Relaxed structures from a DFT study of these cases:
- a Si dangling bond (backed by two O and one Si) with added F near the interface of SiO2 on Si(110)
- a Si dangling bond (backed by two O and one Si) near the interface of SiO2 on Si(110)

They can include metastable forms and reference structures, such as a clean host or a free molecule. Learned potentials proposed many of the starting structures, and made any amorphous part.

A periodic cell (FH6O73Si152, charge +1), relaxed in r2SCAN:
232
Lattice="10.8886 0 0 0 11.5491 0 -0.1241 0.8352 31.0585" pbc="T T T"
Si 1.529 4.098 0.518
Si 1.506 0.317 0.594
Si 7.926 2.158 0.611
Si 7.961 6.081 0.626
Si 2.87 6.047 0.666
Si 1.441 7.899 0.656
Si 2.728 9.869 0.683
Si 6.633 0.207 0.822
Si 2.911 2.201 0.752
Si 6.674 4.133 0.834
Si 6.692 8.036 0.845
Si 8.074 9.926 0.791
Si 9.507 2.2 2.416
Si 0.035 4.114 2.416
Si 9.527 6.037 2.431
Si 0.017 0.298 2.476
Si -0.004 7.96 2.534
Si 9.546 9.91 2.605
Si 4.075 6.041 2.685
Si 3.995 9.885 2.674
Si 5.348 0.25 2.752
Si 4.054 2.206 2.777
Si 5.403 4.117 2.769
Si 5.384 7.994 2.761
Si 8.191 2.191 4.434
Si 8.196 6.036 4.433
Si 1.294 0.284 4.491
Si 1.291 4.128 4.454
Si 2.65 6.049 4.536
Si 1.298 7.967 4.511
Si 8.18 9.898 4.536
Si 6.82 0.271 4.564
Si 2.637 2.207 4.605
Si 6.839 4.117 4.585
Si 6.84 7.961 4.574
Si 2.637 9.898 4.56
Si 10.852 0.262 6.441
Si 9.511 2.203 6.403
Si 10.851 4.134 6.403
Si 4.045 6.051 6.438
Si 9.495 6.053 6.407
Si 4.089 9.881 6.426
Si 5.427 0.279 6.466
Si 4.047 2.205 6.487
Si 5.411 4.135 6.46
Si 5.442 7.957 6.462
Si 10.858 7.966 6.453
Si 9.507 9.89 6.467
Si 8.066 2.24 8.28
Si 1.315 4.116 8.34
Si 8.129 6.077 8.335
Si 1.431 11.749 8.3
Si 6.762 0.277 8.402
Si 2.696 2.193 8.414
Si 6.729 4.177 8.391
Si 2.703 6.03 8.374
Si 1.348 7.954 8.368
Si 6.765 7.987 8.403
Si 2.776 9.83 8.367
Si 8.138 9.909 8.376
Si 4.053 2.196 10.329
Si 9.185 2.656 10.27
Si 5.395 4.137 10.332
Si 10.846 4.285 10.269
Si 4.042 6.056 10.312
Si 9.464 6.15 10.276
Si 0.015 7.981 10.318
Si 5.436 7.963 10.347
Si 9.481 9.84 10.308
Si 4.08 9.875 10.338
Si 0.304 11.391 10.306
Si 5.41 11.82 10.323
F 10.363 1.373 10.438
Si 2.672 2.176 12.225
Si 1.304 4.112 12.21
Si 2.694 6.026 12.238
Si 8.137 6.088 12.225
Si 6.774 11.827 12.23
Si 8.037 2.275 12.263
Si 6.712 4.204 12.278
Si 1.34 7.951 12.28
Si 6.777 8.007 12.29
Si 2.792 9.806 12.319
Si 8.161 9.918 12.256
Si 1.449 11.702 12.314
Si 4.053 2.183 14.134
Si 9.526 2.198 14.088
Si -0.03 4.129 14.141
Si 9.496 6.062 14.138
Si 5.372 4.13 14.199
Si 4.058 6.08 14.161
Si -0.02 7.972 14.212
Si 5.438 7.976 14.244
Si 9.497 9.883 14.19
Si -0.026 11.8 14.16
Si 5.418 11.825 14.159
Si 4.079 9.88 14.278
Si 8.217 2.191 16.03
Si 1.452 4.106 15.974
Si 8.079 6.039 16.008
Si 2.762 2.163 16.082
Si 6.783 4.086 16.079
Si 2.698 6.073 16.055
Si 8.074 9.902 16.07
Si 1.313 11.85 16.114
Si 6.783 11.854 16.069
Si 1.29 7.971 16.186
Si 6.72 7.972 16.22
Si 2.664 9.899 16.197
Si 9.502 5.932 17.833
Si 9.631 2.326 17.945
Si 0.172 4.187 17.881
Si 4.112 2.177 18.029
Si 5.448 4.106 18.038
Si 4.024 5.984 17.987
Si 10.672 7.959 18.033
Si 9.412 9.957 17.976
Si 5.455 11.798 18.015
Si -0.055 11.815 18.058
Si 5.284 7.934 18.175
Si 3.992 9.973 18.18
O 8.563 2.76 19.126
O 8.571 5.513 19.135
H 3.199 2.179 19.21
O 1.008 4.327 19.308
O 3.084 5.953 19.333
O 6.433 11.713 19.334
O 6.355 4.133 19.421
O 8.523 10.082 19.36
O 0.87 11.599 19.401
O 6.091 7.663 19.6
O 3.138 10.284 19.564
Si 7.944 4.137 19.729
Si 1.901 5.327 20.232
Si 0.276 7.921 20.322
Si 7.427 10.846 20.27
Si 1.772 10.659 20.374
O 1.018 6.554 20.804
O 1.065 9.264 20.769
H 9.836 7.953 20.961
Si 6.101 8.18 21.13
O 6.645 9.705 21.105
O 8.31 4.116 21.274
O 8.095 11.886 21.305
O 2.507 4.508 21.467
O 1.961 11.468 21.743
O 4.616 8.213 21.787
O 6.979 7.2 22.092
O 3.118 2.099 22.377
O 4.964 3.988 22.365
Si 3.371 3.688 22.533
Si 8.746 4.603 22.735
Si 7.713 0.837 22.799
O 6.621 2.019 22.788
O 9.195 6.167 22.796
Si 2.1 0.983 22.953
O 9.99 3.729 23.249
Si 8.102 7.271 23.278
O 0.727 1.698 23.426
Si 6.097 3.419 23.391
Si 4.439 8.335 23.396
O 8.414 8.865 23.443
O 9.05 1.283 23.559
O 7.385 4.379 23.605
O 7.028 11.17 23.578
O 3.192 9.271 23.766
Si 10.229 2.295 23.968
O 4.128 6.857 24.004
O 5.815 8.931 24.025
O 2.946 4.055 24.062
Si 7.227 9.712 24.198
O 2.696 11.773 24.255
H 0.344 9.231 24.64
O 0.776 10.087 24.61
O 5.356 3.275 24.834
O 7.829 6.845 24.838
Si 2.376 10.263 24.757
Si 3.907 3.799 25.351
Si 3.618 6.695 25.537
O 10.142 2.533 25.576
O 2.013 6.957 25.628
O 7.589 9.913 25.761
O 10.296 7.164 25.906
O 9.087 4.884 26.123
O 4.011 5.232 26.109
Si 8.819 6.478 26.07
H 6.699 0.711 26.283
O 3.269 2.678 26.308
O 2.848 10.013 26.292
O 4.376 7.847 26.368
Si 9.471 3.437 26.738
Si 0.814 7.026 26.706
Si 6.769 10.888 26.782
O 5.296 10.291 26.961
Si 4.067 9.278 27.06
O 8.129 2.798 27.395
O 8.144 7.037 27.425
O 1.371 1.294 27.568
Si 2.648 2.266 27.726
O 0.884 5.738 27.653
O 1.023 8.287 27.683
O 10.473 3.573 28.007
O 7.473 10.856 28.24
O 9.86 12.016 28.339
O 2.176 3.61 28.508
O 9.688 9.411 28.491
O 3.732 1.465 28.629
Si 0.797 4.451 28.6
O 3.852 8.898 28.625
O 7.369 4.949 28.709
Si 0.537 12.112 28.738
O 5.928 2.827 28.844
Si 7.448 3.35 28.758
Si 7.416 6.548 28.772
Si 0.362 9.168 28.844
O 5.91 7.144 28.857
O 1.111 10.604 28.921
Si 8.932 10.792 28.875
Si 4.758 7.993 29.619
Si 4.805 2.043 29.686
O 8.3 2.907 30.081
O 0.56 4.872 30.147
O 8.296 6.98 30.081
O 0.666 1.326 30.168
O 0.475 8.495 30.31
O 3.765 6.99 30.423
O 5.526 0.878 30.546
O 8.864 10.874 30.487
O 5.509 8.994 30.643
H 3.55 10.703 30.604
O 4.019 3.027 30.705
H 5.581 5.032 30.77

A periodic cell (FH6O73Si152, net moment 1 μB), relaxed in r2SCAN:
232
Lattice="10.8886 0 0 0 11.5491 0 -0.1241 0.8352 31.0585" pbc="T T T"
Si 1.527 4.099 0.523
Si 1.505 0.316 0.596
Si 7.931 2.158 0.601
Si 7.963 6.078 0.627
Si 2.871 6.047 0.668
Si 1.44 7.899 0.66
Si 2.729 9.868 0.688
Si 6.633 0.209 0.817
Si 2.911 2.2 0.752
Si 6.673 4.131 0.825
Si 6.694 8.034 0.848
Si 8.075 9.925 0.795
Si 9.508 2.201 2.399
Si 0.035 4.115 2.422
Si 9.521 6.039 2.436
Si 0.018 0.297 2.474
Si -0.004 7.957 2.536
Si 9.547 9.91 2.607
Si 5.351 0.247 2.746
Si 4.074 6.042 2.686
Si 4 9.881 2.675
Si 4.055 2.206 2.775
Si 5.404 4.117 2.758
Si 5.39 7.992 2.765
Si 8.188 2.195 4.408
Si 8.193 6.04 4.444
Si 1.3 0.276 4.484
Si 1.288 4.126 4.465
Si 2.654 6.045 4.541
Si 1.296 7.965 4.515
Si 8.19 9.899 4.543
Si 6.822 0.27 4.557
Si 2.638 2.2 4.603
Si 6.835 4.123 4.575
Si 6.834 7.975 4.589
Si 2.639 9.889 4.558
Si -0.018 0.262 6.436
Si 9.51 2.181 6.363
Si 10.853 4.12 6.42
Si 4.062 6.062 6.437
Si 9.499 6.054 6.415
Si 5.42 0.265 6.453
Si 4.062 2.202 6.473
Si 5.424 4.128 6.461
Si -0.026 7.965 6.461
Si 5.432 7.977 6.483
Si 4.042 9.903 6.456
Si 9.51 9.896 6.481
Si 8.126 2.132 8.255
Si 1.381 4.136 8.327
Si 8.143 6.041 8.347
Si 6.762 0.241 8.377
Si 1.318 0.298 8.389
Si 2.717 2.192 8.393
Si 6.769 4.106 8.372
Si 2.726 6.063 8.369
Si 1.347 7.989 8.386
Si 6.779 7.965 8.412
Si 2.704 9.911 8.403
Si 8.141 9.88 8.398
Si 10.81 0.362 10.301
Si 4.053 2.198 10.329
Si 9.358 2.423 10.276
F 8.303 3.896 10.294
Si 5.42 4.11 10.327
Si 0.089 4.157 10.275
Si 4.061 6.048 10.314
Si 9.539 6.081 10.278
Si -0.01 8.009 10.317
Si 5.429 7.965 10.35
Si 4.059 9.903 10.341
Si 9.515 9.948 10.312
Si 5.428 11.82 10.325
Si 2.694 2.185 12.248
Si 1.374 4.142 12.228
Si 8.153 6.043 12.213
Si 2.716 6.069 12.245
Si 8.163 9.875 12.24
Si 1.303 11.834 12.222
Si 8.13 2.12 12.294
Si 6.78 4.103 12.274
Si 1.335 7.993 12.263
Si 6.792 7.972 12.286
Si 2.696 9.911 12.274
Si 6.772 11.772 12.262
Si 4.07 2.179 14.149
Si -0.026 4.117 14.128
Si 9.499 6.061 14.135
Si 9.53 2.173 14.154
Si 5.399 4.116 14.177
Si 4.083 6.082 14.158
Si -0.016 7.971 14.206
Si 5.422 7.998 14.219
Si 4.024 9.904 14.241
Si 9.5 9.887 14.181
Si -0.009 11.801 14.185
Si 5.41 11.807 14.178
Si 1.452 4.103 15.967
Si 8.074 6.047 16.002
Si 2.71 6.063 16.048
Si 2.764 2.156 16.086
Si 8.208 2.197 16.072
Si 6.778 4.094 16.079
Si 8.086 9.901 16.069
Si 1.326 11.835 16.13
Si 6.786 11.849 16.08
Si 1.295 7.964 16.18
Si 6.709 7.99 16.203
Si 2.671 9.886 16.199
Si 9.495 5.935 17.829
Si 0.17 4.188 17.873
Si 4.116 2.178 18.029
Si 9.63 2.324 17.967
Si 5.452 4.107 18.035
Si 4.027 5.984 17.984
Si 10.678 7.956 18.029
Si 9.418 9.957 17.977
Si 5.456 11.793 18.02
Si -0.049 11.815 18.064
Si 5.29 7.934 18.168
Si 3.996 9.966 18.179
O 8.583 5.512 19.146
H 3.213 2.18 19.22
O 8.597 2.758 19.183
O 1.002 4.337 19.306
O 3.087 5.959 19.335
O 6.364 4.125 19.418
O 8.524 10.079 19.364
O 0.864 11.601 19.421
O 6.427 11.712 19.351
O 6.101 7.662 19.598
O 3.133 10.273 19.565
Si 7.949 4.14 19.737
Si 1.901 5.331 20.226
Si 0.278 7.918 20.317
Si 7.429 10.843 20.27
Si 1.772 10.653 20.375
O 1.025 6.556 20.814
O 1.06 9.262 20.782
H 9.84 7.945 20.96
Si 6.109 8.178 21.125
O 6.653 9.702 21.116
O 8.275 4.141 21.294
O 8.099 11.881 21.312
O 2.51 4.505 21.461
O 1.972 11.461 21.749
O 4.623 8.21 21.787
O 6.983 7.199 22.096
O 3.123 2.099 22.382
O 4.969 3.99 22.37
Si 3.374 3.691 22.528
Si 8.74 4.606 22.747
Si 7.715 0.836 22.8
O 6.626 2.021 22.794
O 9.198 6.168 22.817
Si 2.104 0.981 22.951
O 9.988 3.724 23.242
Si 8.104 7.275 23.282
O 0.73 1.697 23.424
Si 6.1 3.419 23.397
Si 4.444 8.335 23.393
O 8.417 8.87 23.446
O 9.052 1.278 23.565
O 7.388 4.375 23.632
O 7.026 11.174 23.585
O 3.196 9.271 23.765
Si 10.231 2.294 23.965
O 4.13 6.858 24.003
O 5.816 8.932 24.03
O 2.945 4.06 24.056
Si 7.228 9.714 24.199
O 2.696 11.774 24.26
H 0.356 9.22 24.617
O 0.78 10.081 24.609
O 5.35 3.269 24.837
O 7.824 6.855 24.843
Si 2.38 10.262 24.755
Si 3.902 3.798 25.348
Si 3.617 6.695 25.535
O 10.146 2.539 25.573
O 2.012 6.957 25.625
O 7.593 9.913 25.762
O 10.295 7.168 25.903
O 9.089 4.89 26.12
O 4.008 5.231 26.106
Si 8.818 6.484 26.071
H 6.701 0.71 26.287
O 3.258 2.679 26.301
O 2.851 10.012 26.291
O 4.374 7.846 26.368
Si 9.47 3.441 26.734
Si 0.813 7.027 26.705
Si 6.772 10.886 26.784
O 5.298 10.29 26.955
Si 4.068 9.277 27.061
O 8.124 2.801 27.382
O 8.146 7.043 27.426
O 1.365 1.295 27.563
O 0.881 5.737 27.647
Si 2.643 2.266 27.723
O 1.025 8.286 27.682
O 10.469 3.576 28.006
O 7.473 10.851 28.241
O 9.858 12.013 28.337
O 2.172 3.612 28.501
O 9.69 9.41 28.487
O 3.731 1.465 28.619
Si 0.794 4.453 28.601
O 3.854 8.9 28.624
Si 7.441 3.352 28.746
O 7.365 4.951 28.689
Si 0.536 12.111 28.737
O 5.919 2.83 28.826
Si 7.415 6.549 28.772
Si 0.363 9.167 28.844
O 5.909 7.146 28.851
O 1.113 10.604 28.911
Si 8.933 10.789 28.879
Si 4.759 7.993 29.622
Si 4.803 2.045 29.679
O 8.293 2.906 30.064
O 0.56 4.874 30.146
O 8.296 6.975 30.078
O 0.668 1.325 30.164
O 0.478 8.496 30.308
O 3.763 6.99 30.418
O 5.532 0.882 30.532
O 8.866 10.87 30.487
O 5.513 8.993 30.641
H 3.544 10.703 30.603
O 4.013 3.028 30.693
H 5.594 5.029 30.749

A periodic cell (FH6O73Si152, net moment 1 μB), relaxed in r2SCAN:
232
Lattice="10.8886 0 0 0 11.5491 0 -0.1241 0.8352 31.0585" pbc="T T T"
Si 1.532 4.099 0.523
Si 1.51 0.316 0.598
Si 7.937 2.157 0.608
Si 7.97 6.08 0.629
Si 2.877 6.048 0.67
Si 1.445 7.899 0.661
Si 2.734 9.868 0.69
Si 6.637 0.209 0.821
Si 2.915 2.2 0.755
Si 6.68 4.132 0.834
Si 6.701 8.036 0.849
Si 8.082 9.927 0.797
Si 9.514 2.2 2.408
Si 0.043 4.113 2.422
Si 9.53 6.038 2.438
Si 0.027 0.297 2.48
Si 0.004 7.957 2.54
Si 9.553 9.91 2.611
Si 5.354 0.248 2.749
Si 4.082 6.043 2.686
Si 4.003 9.882 2.678
Si 4.058 2.207 2.779
Si 5.409 4.116 2.766
Si 5.396 7.992 2.765
Si 8.197 2.192 4.421
Si 8.197 6.036 4.443
Si 1.308 0.28 4.493
Si 1.301 4.129 4.462
Si 2.667 6.043 4.545
Si 1.305 7.965 4.519
Si 8.19 9.9 4.544
Si 6.823 0.273 4.562
Si 2.651 2.202 4.615
Si 6.842 4.118 4.583
Si 6.84 7.971 4.589
Si 2.649 9.891 4.566
Si -0.023 0.27 6.437
Si 9.505 2.197 6.387
Si 10.86 4.12 6.408
Si 4.068 6.049 6.448
Si 9.501 6.05 6.416
Si 5.439 0.265 6.472
Si 4.07 2.204 6.494
Si 5.448 4.124 6.482
Si 5.442 7.965 6.483
Si 10.856 7.963 6.455
Si 4.065 9.893 6.458
Si 9.51 9.901 6.482
Si 8.176 2.192 8.333
Si 1.351 4.136 8.335
Si 8.139 6.047 8.35
Si 1.359 0.265 8.358
Si 6.777 0.272 8.398
Si 2.708 2.196 8.408
Si 6.783 4.132 8.406
Si 2.71 6.054 8.369
Si 1.331 7.973 8.377
Si 6.774 7.976 8.423
Si 2.711 9.876 8.388
Si 8.138 9.891 8.395
Si 4.048 2.202 10.338
Si 9.593 2.197 10.253
Si 0.015 4.133 10.272
Si 5.415 4.141 10.348
Si 9.499 6.047 10.281
Si 4.043 6.059 10.309
Si -0.022 7.966 10.319
Si 5.411 7.967 10.349
Si 4.039 9.891 10.335
Si 9.504 9.905 10.317
Si 0.021 11.799 10.295
Si 5.412 11.79 10.345
F 6.927 2.192 10.501
Si 8.028 2.184 12.034
Si 2.676 2.191 12.243
Si 1.332 4.141 12.225
Si 2.698 6.056 12.238
Si 8.152 6.068 12.223
Si 6.766 4.193 12.299
Si 1.321 7.978 12.273
Si 6.778 7.984 12.279
Si 2.697 9.884 12.281
Si 8.161 9.869 12.258
Si 6.766 11.749 12.296
Si 1.33 11.811 12.255
Si 9.447 2.196 14.014
Si 4.068 2.183 14.139
Si -0.052 4.094 14.13
Si 9.502 6.061 14.141
Si 5.397 4.125 14.197
Si 4.066 6.079 14.156
Si -0.022 7.971 14.217
Si 5.417 7.989 14.222
Si 4.02 9.894 14.247
Si 9.5 9.893 14.19
Si -0.051 11.836 14.168
Si 5.405 11.797 14.196
Si 8.222 2.198 16.008
Si 1.439 4.106 15.96
Si 8.066 6.046 15.999
Si 2.7 6.063 16.049
Si 2.759 2.162 16.078
Si 6.779 4.088 16.09
Si 8.074 9.904 16.067
Si 1.306 11.85 16.107
Si 6.784 11.862 16.091
Si 1.289 7.967 16.187
Si 6.703 7.988 16.204
Si 2.655 9.894 16.194
Si 9.488 5.936 17.825
Si 9.618 2.327 17.929
Si 0.163 4.188 17.869
Si 4.104 2.18 18.028
Si 5.447 4.106 18.043
Si 4.02 5.983 17.984
Si 10.665 7.958 18.029
Si 9.408 9.962 17.972
Si -0.056 11.82 18.05
Si 5.453 11.8 18.027
Si 5.278 7.938 18.165
Si 3.985 9.976 18.172
O 8.564 2.755 19.131
O 8.572 5.51 19.139
H 3.197 2.181 19.215
O 0.991 4.337 19.305
O 3.08 5.955 19.335
O 6.352 4.132 19.433
O 8.517 10.09 19.36
O 0.855 11.607 19.409
O 6.409 11.714 19.367
O 6.092 7.671 19.595
O 3.124 10.279 19.56
Si 7.943 4.133 19.724
Si 1.891 5.331 20.224
Si 0.268 7.922 20.314
Si 7.424 10.846 20.273
Si 1.761 10.659 20.366
O 1.016 6.559 20.809
O 1.05 9.267 20.773
H 9.832 7.951 20.962
Si 6.103 8.181 21.123
O 6.657 9.701 21.122
O 8.307 4.112 21.274
O 8.099 11.883 21.313
O 2.495 4.507 21.464
O 1.959 11.464 21.742
O 4.618 8.216 21.786
O 6.973 7.196 22.094
O 3.112 2.1 22.38
O 4.957 3.988 22.362
Si 3.363 3.691 22.526
Si 8.742 4.601 22.73
Si 7.71 0.838 22.8
O 6.614 2.017 22.789
O 9.193 6.165 22.797
Si 2.095 0.98 22.947
O 9.987 3.73 23.252
Si 8.1 7.269 23.274
O 0.721 1.694 23.424
Si 6.092 3.42 23.385
Si 4.441 8.336 23.392
O 8.413 8.864 23.442
O 9.041 1.288 23.569
O 7.381 4.378 23.603
O 7.026 11.172 23.586
O 3.192 9.27 23.767
Si 10.226 2.296 23.969
O 4.129 6.859 24.002
O 5.814 8.932 24.03
O 2.941 4.059 24.057
Si 7.227 9.711 24.196
O 2.689 11.772 24.255
H 0.353 9.216 24.623
O 0.776 10.076 24.616
O 5.351 3.277 24.83
O 7.828 6.846 24.837
Si 2.376 10.261 24.756
Si 3.902 3.8 25.346
Si 3.617 6.696 25.535
O 10.147 2.536 25.577
O 2.012 6.958 25.625
O 7.595 9.909 25.759
O 10.296 7.166 25.902
O 9.089 4.886 26.122
O 4.007 5.232 26.105
Si 8.819 6.48 26.069
H 6.708 0.708 26.282
O 3.265 2.678 26.301
O 2.853 10.016 26.291
O 4.374 7.847 26.368
Si 9.473 3.439 26.738
Si 0.814 7.027 26.704
Si 6.777 10.884 26.78
O 5.301 10.29 26.953
Si 4.071 9.279 27.06
O 8.128 2.8 27.389
O 8.146 7.042 27.423
O 1.372 1.295 27.565
O 0.883 5.737 27.647
Si 2.649 2.267 27.723
O 1.026 8.286 27.682
O 10.473 3.576 28.008
O 7.478 10.852 28.238
O 9.864 12.014 28.337
O 2.178 3.613 28.501
O 9.692 9.41 28.492
O 3.736 1.466 28.622
Si 0.799 4.453 28.601
O 3.86 8.902 28.624
O 7.371 4.951 28.694
Si 0.541 12.111 28.739
O 5.924 2.833 28.833
Si 7.446 3.352 28.752
Si 7.419 6.55 28.772
Si 0.367 9.167 28.846
O 5.913 7.146 28.852
O 1.117 10.604 28.913
Si 8.937 10.791 28.878
Si 4.764 7.995 29.622
Si 4.808 2.045 29.682
O 8.299 2.907 30.071
O 0.566 4.874 30.146
O 8.3 6.978 30.078
O 0.673 1.323 30.166
O 0.483 8.495 30.309
O 3.768 6.993 30.419
O 5.538 0.882 30.535
O 8.867 10.876 30.487
O 5.52 8.994 30.641
H 3.55 10.704 30.605
O 4.018 3.027 30.698
H 5.599 5.028 30.759

A periodic cell (FH6O73Si152, charge +1), relaxed in r2SCAN:
232
Lattice="10.8886 0 0 0 11.5491 0 -0.1241 0.8352 31.0585" pbc="T T T"
Si 1.515 4.099 0.508
Si 1.491 0.312 0.58
Si 7.909 2.152 0.561
Si 7.938 6.071 0.618
Si 1.415 7.897 0.642
Si 2.894 2.197 0.734
Si 2.849 6.051 0.65
Si 2.707 9.862 0.668
Si 6.614 0.201 0.794
Si 6.649 4.124 0.808
Si 6.675 8.03 0.843
Si 8.058 9.919 0.782
Si 9.502 2.196 2.329
Si 0.019 4.116 2.408
Si 9.502 6.035 2.423
Si 0.002 0.291 2.464
Si 10.861 7.954 2.523
Si 9.527 9.906 2.597
Si 5.317 0.237 2.716
Si 5.369 4.119 2.737
Si 4.046 6.043 2.671
Si 3.965 9.875 2.662
Si 4.03 2.2 2.763
Si 5.363 7.991 2.759
Si 8.14 2.191 4.289
Si 8.175 6.041 4.431
Si 1.27 0.28 4.492
Si 6.792 0.257 4.52
Si 1.267 4.122 4.458
Si 6.813 4.124 4.542
Si 2.628 6.045 4.529
Si 1.268 7.958 4.501
Si 2.604 9.885 4.548
Si 8.167 9.894 4.531
Si 2.613 2.201 4.592
Si 6.811 7.967 4.581
Si 9.461 2.192 6.214
Si 5.366 0.249 6.404
Si 10.825 0.274 6.447
Si 5.385 4.133 6.422
Si 10.821 4.12 6.413
Si 4.025 6.055 6.433
Si 9.486 6.05 6.403
Si 4.017 9.87 6.437
Si 4.03 2.197 6.466
Si 5.423 7.964 6.485
Si 10.851 7.964 6.459
Si 9.495 9.889 6.465
Si 7.831 2.195 7.897
Si 8.152 6.046 8.349
Si 6.689 11.759 8.34
Si 1.335 0.284 8.38
Si 2.707 2.197 8.405
Si 1.325 4.103 8.354
Si 6.704 4.179 8.36
Si 2.696 6.036 8.379
Si 1.341 7.966 8.382
Si 6.781 7.971 8.421
Si 2.701 9.898 8.399
Si 8.152 9.901 8.391
F 9.073 2.148 9.139
Si 5.423 0.277 10.327
Si 4.058 2.195 10.334
Si 5.423 4.113 10.334
Si 4.069 6.046 10.311
Si 9.508 6.048 10.296
Si -0.002 7.97 10.321
Si 4.069 9.891 10.34
Si 9.517 9.897 10.328
Si 0.09 4.198 10.372
Si 5.436 7.971 10.352
Si 0.105 11.74 10.403
Si 9.838 2.191 10.721
Si 6.808 4.139 12.247
Si 8.17 6.06 12.23
Si 6.809 11.792 12.238
Si 2.727 2.195 12.271
Si 8.14 2.191 12.305
Si 1.425 4.162 12.294
Si 2.764 6.081 12.268
Si 1.357 7.973 12.274
Si 6.798 7.981 12.289
Si 2.767 9.862 12.311
Si 8.183 9.885 12.259
Si 1.429 11.777 12.329
Si 9.528 6.061 14.15
Si 4.113 2.18 14.161
Si 9.566 2.19 14.178
Si 0.009 4.131 14.172
Si 5.448 4.113 14.177
Si 4.134 6.079 14.173
Si 0.012 7.973 14.218
Si 9.526 9.884 14.198
Si 0.013 11.802 14.212
Si 5.454 11.814 14.168
Si 5.475 7.991 14.253
Si 4.089 9.886 14.265
Si 1.493 4.106 15.999
Si 8.113 6.048 16.022
Si 2.801 2.16 16.097
Si 8.237 2.197 16.093
Si 6.817 4.096 16.087
Si 2.747 6.066 16.054
Si 8.119 9.905 16.089
Si 6.817 11.848 16.08
Si 1.33 7.965 16.188
Si 6.756 7.985 16.23
Si 2.703 9.893 16.207
Si 1.356 11.843 16.151
Si 9.538 5.938 17.846
Si 0.205 4.189 17.9
Si 4.147 2.178 18.042
Si 9.664 2.328 17.988
Si 5.475 4.11 18.039
Si 4.055 5.989 17.994
Si 10.718 7.96 18.045
Si 9.453 9.957 17.997
Si 5.486 11.794 18.023
Si -0.018 11.818 18.088
Si 5.318 7.935 18.182
Si 4.025 9.969 18.191
H 3.237 2.182 19.227
O 8.625 2.769 19.191
O 8.611 5.52 19.151
O 1.032 4.332 19.331
O 3.103 5.966 19.332
O 6.473 11.712 19.336
O 6.394 4.133 19.413
O 8.557 10.074 19.379
O 0.899 11.607 19.435
O 6.121 7.66 19.608
O 3.164 10.279 19.572
Si 7.975 4.151 19.75
Si 1.932 5.335 20.243
Si 0.311 7.923 20.338
Si 7.456 10.843 20.279
Si 1.806 10.659 20.393
O 1.054 6.559 20.827
O 1.095 9.266 20.793
H 9.868 7.952 20.969
Si 6.121 8.182 21.137
O 6.663 9.707 21.112
O 8.287 4.155 21.305
O 8.116 11.885 21.317
O 2.552 4.514 21.469
O 4.633 8.212 21.789
O 2.007 11.469 21.76
O 6.999 7.203 22.1
O 3.153 2.106 22.39
O 5 3.996 22.386
Si 3.406 3.696 22.542
Si 7.736 0.838 22.81
O 6.648 2.023 22.807
Si 8.759 4.612 22.762
O 9.213 6.174 22.83
Si 2.132 0.991 22.963
O 10.011 3.727 23.239
Si 8.114 7.28 23.291
O 0.756 1.707 23.428
Si 6.123 3.419 23.418
Si 4.448 8.338 23.397
O 8.427 8.874 23.456
O 9.078 1.278 23.563
O 7.044 11.175 23.59
O 7.413 4.372 23.651
O 3.2 9.275 23.764
Si 10.253 2.298 23.965
O 4.134 6.862 24.007
O 5.823 8.937 24.027
O 2.965 4.066 24.065
Si 7.234 9.716 24.207
O 2.716 11.78 24.271
H 0.346 9.245 24.603
O 0.781 10.1 24.586
O 7.819 6.859 24.847
Si 2.38 10.267 24.752
O 5.365 3.27 24.854
Si 3.915 3.803 25.361
Si 3.621 6.696 25.539
O 10.156 2.545 25.572
O 2.015 6.952 25.629
O 7.584 9.914 25.773
O 10.293 7.175 25.899
O 9.092 4.896 26.115
O 4.02 5.237 26.116
Si 8.818 6.488 26.071
H 6.696 0.715 26.287
O 3.256 2.686 26.308
O 2.832 10.008 26.291
O 4.374 7.853 26.37
Si 9.463 3.444 26.724
Si 0.81 7.026 26.7
Si 6.757 10.892 26.785
O 5.279 10.303 26.952
Si 4.056 9.283 27.058
O 8.105 2.807 27.352
O 8.146 7.043 27.428
O 1.342 1.298 27.554
O 0.867 5.734 27.644
Si 2.622 2.266 27.718
O 1.019 8.284 27.682
O 10.445 3.575 28.01
O 7.449 10.853 28.249
O 9.835 12.016 28.333
O 2.151 3.607 28.507
O 9.672 9.411 28.471
O 3.698 1.455 28.622
Si 0.774 4.452 28.595
O 3.841 8.907 28.622
Si 7.411 3.35 28.71
O 7.333 4.95 28.678
Si 0.514 12.113 28.727
O 5.89 2.825 28.797
Si 7.401 6.548 28.763
Si 0.344 9.168 28.832
O 5.9 7.155 28.85
O 1.091 10.607 28.91
Si 8.915 10.787 28.87
Si 4.744 7.997 29.614
Si 4.785 2.038 29.66
O 8.26 2.895 30.029
O 0.538 4.875 30.143
O 8.281 6.963 30.077
O 0.643 1.325 30.159
O 0.446 8.498 30.3
O 3.75 6.99 30.411
O 5.52 0.875 30.51
O 8.857 10.858 30.483
O 5.488 8.994 30.646
H 3.535 10.695 30.595
O 4.008 3.019 30.693
H 5.565 5.031 30.738
